Relaxed structures: Pnma SnSe(100) on P42/mnm TiO2(100)

3 cells of SnSe(100) on 4 of TiO2(100), with [001] along [010]; the film is strained by −0.4% and −4.1% in the plane and +1.3% along its normal. The learned potential PET-MAD placed the film on the substrate, for up to three pairs of terminations. DFT then relaxed up to 6 Å on each side of the interface, with the rest of the substrate held and the rest of the film rigid, and the same atoms of each slab alone.

The interface (64 O, 24 Se, 24 Sn and 32 Ti atoms), relaxed in r2SCAN+rVV10:
144
Lattice="0 4.5875 0 -11.8296 0 0 0 0 56" pbc="T T F"
O -8.874 1.715 7.484
O -5.917 1.715 7.484
O -2.959 1.715 7.484
O -0.002 1.715 7.484
Ti -10.354 2.211 8.459
Ti -7.397 2.211 8.459
Ti -4.44 2.211 8.459
Ti -1.482 2.211 8.459
O -11.827 3.413 9.24
O -8.87 3.413 9.24
O -5.912 3.413 9.24
O -2.955 3.413 9.24
O -10.35 1.005 9.827
O -7.393 1.005 9.827
O -4.435 1.005 9.827
O -1.478 1.005 9.827
Ti -8.882 4.555 10.7
Ti -5.925 4.555 10.7
Ti -2.967 4.555 10.7
Ti -0.01 4.555 10.7
O -10.352 3.74 11.595
O -7.394 3.74 11.595
O -4.437 3.74 11.595
O -1.479 3.74 11.595
O -8.872 1.45 12.109
O -5.914 1.45 12.109
O -2.957 1.45 12.109
O 0 1.45 12.109
Ti -10.351 2.294 13.014
Ti -7.394 2.294 13.014
Ti -4.436 2.294 13.014
Ti -1.479 2.294 13.014
O -8.872 3.192 13.912
O -5.915 3.192 13.912
O -2.957 3.192 13.912
O 0 3.192 13.912
O -10.351 0.898 14.41
O -7.394 0.898 14.41
O -4.436 0.898 14.41
O -1.479 0.898 14.41
Ti -8.872 0 15.307
Ti -5.915 0 15.307
Ti -2.957 0 15.307
Ti 0 0 15.307
O -10.351 3.689 16.205
O -7.394 3.689 16.205
O -4.436 3.689 16.205
O -1.479 3.689 16.205
O -8.872 1.396 16.703
O -5.915 1.396 16.703
O -2.957 1.396 16.703
O 0 1.396 16.703
Ti -10.351 2.294 17.601
Ti -7.394 2.294 17.601
Ti -4.436 2.294 17.601
Ti -1.479 2.294 17.601
O -8.872 3.192 18.499
O -5.915 3.192 18.499
O -2.957 3.192 18.499
O 0 3.192 18.499
O -10.351 0.898 18.997
O -7.394 0.898 18.997
O -4.436 0.898 18.997
O -1.479 0.898 18.997
Ti -8.872 0 19.895
Ti -5.915 0 19.895
Ti -2.957 0 19.895
Ti 0 0 19.895
O -10.349 3.727 20.808
O -7.394 3.731 20.811
O -4.438 3.727 20.808
O -1.479 3.722 20.803
O -11.826 1.425 21.326
O -8.87 1.436 21.328
O -5.917 1.435 21.328
O -2.961 1.425 21.326
Ti -10.345 2.282 22.195
Ti -7.392 2.284 22.207
Ti -4.439 2.282 22.194
Ti -1.477 2.279 22.183
O -8.871 3.313 23.104
O -5.916 3.313 23.104
O -2.957 3.31 23.069
O 0 3.31 23.069
O -10.344 1.117 23.678
O -7.394 1.112 23.678
O -4.443 1.117 23.678
O -1.479 1.121 23.675
Ti -8.884 4.541 24.448
Ti -5.902 4.541 24.447
Ti -2.947 4.527 24.416
Ti -0.011 4.528 24.416
O -10.373 4.01 25.439
O -4.415 4.008 25.437
O -1.479 3.975 25.407
O -7.393 4.06 25.489
Sn -7.383 3.431 28.02
Sn -11.327 3.413 28.057
Sn -3.439 3.413 28.057
Se -9.354 0.753 28.306
Se -5.413 0.753 28.307
Se -1.468 0.758 28.348
Se -11.319 3.039 30.82
Se -7.383 3.047 30.841
Se -3.446 3.038 30.82
Sn -9.341 1.16 31.033
Sn -5.425 1.16 31.033
Sn -1.467 1.159 31.053
Sn -11.325 0.091 33.843
Sn -7.382 0.091 33.843
Sn -3.439 0.091 33.843
Se -9.354 2.809 34.192
Se -5.411 2.809 34.192
Se -1.468 2.809 34.192
Se -11.327 0.513 36.591
Se -7.383 0.513 36.591
Se -3.44 0.513 36.591
Sn -9.355 2.384 36.938
Sn -5.412 2.384 36.938
Sn -1.468 2.384 36.938
Sn -11.328 3.474 39.66
Sn -7.384 3.474 39.66
Sn -3.441 3.474 39.66
Se -9.356 0.755 40.008
Se -5.413 0.755 40.008
Se -1.469 0.755 40.008
Se -11.327 3.045 42.406
Se -7.384 3.045 42.406
Se -3.441 3.045 42.406
Sn -9.356 1.176 42.755
Sn -5.412 1.176 42.755
Sn -1.469 1.176 42.755
Sn -11.342 0.162 45.516
Sn -7.399 0.162 45.516
Sn -3.455 0.162 45.516
Se -9.368 2.873 45.84
Se -5.425 2.873 45.84
Se -1.482 2.873 45.84
Se -11.338 0.586 48.23
Se -7.394 0.586 48.23
Se -3.451 0.586 48.23
Sn -9.366 2.469 48.561
Sn -5.423 2.469 48.561
Sn -1.48 2.469 48.561

The strained slab of Pnma SnSe(100) alone (24 Se and 24 Sn atoms), relaxed in r2SCAN+rVV10:
48
Lattice="0 4.5875 0 -11.8296 0 0 0 0 33.6" pbc="T T F"
Sn -11.327 3.373 6.556
Sn -7.384 3.373 6.556
Sn -3.44 3.373 6.556
Se -9.355 0.673 6.879
Se -5.412 0.673 6.879
Se -1.469 0.673 6.879
Se -11.326 2.972 9.253
Se -7.383 2.972 9.253
Se -3.44 2.972 9.253
Sn -9.355 1.09 9.591
Sn -5.412 1.09 9.591
Sn -1.468 1.09 9.591
Sn -11.325 0.068 12.342
Sn -7.382 0.068 12.342
Sn -3.439 0.068 12.342
Se -9.354 2.786 12.69
Se -5.41 2.786 12.69
Se -1.467 2.786 12.69
Se -11.326 0.49 15.089
Se -7.383 0.49 15.089
Se -3.44 0.49 15.089
Sn -9.354 2.36 15.436
Sn -5.411 2.36 15.436
Sn -1.468 2.36 15.436
Sn -11.327 3.45 18.159
Sn -7.384 3.45 18.159
Sn -3.441 3.45 18.159
Se -9.355 0.732 18.506
Se -5.412 0.732 18.506
Se -1.469 0.732 18.506
Se -11.327 3.022 20.904
Se -7.384 3.022 20.904
Se -3.44 3.022 20.904
Sn -9.355 1.153 21.253
Sn -5.412 1.153 21.253
Sn -1.469 1.153 21.253
Sn -11.341 0.139 24.015
Sn -7.398 0.139 24.015
Sn -3.455 0.139 24.015
Se -9.368 2.849 24.338
Se -5.425 2.849 24.338
Se -1.481 2.849 24.338
Se -11.337 0.563 26.728
Se -7.394 0.563 26.728
Se -3.451 0.563 26.728
Sn -9.366 2.446 27.059
Sn -5.422 2.446 27.059
Sn -1.479 2.446 27.059
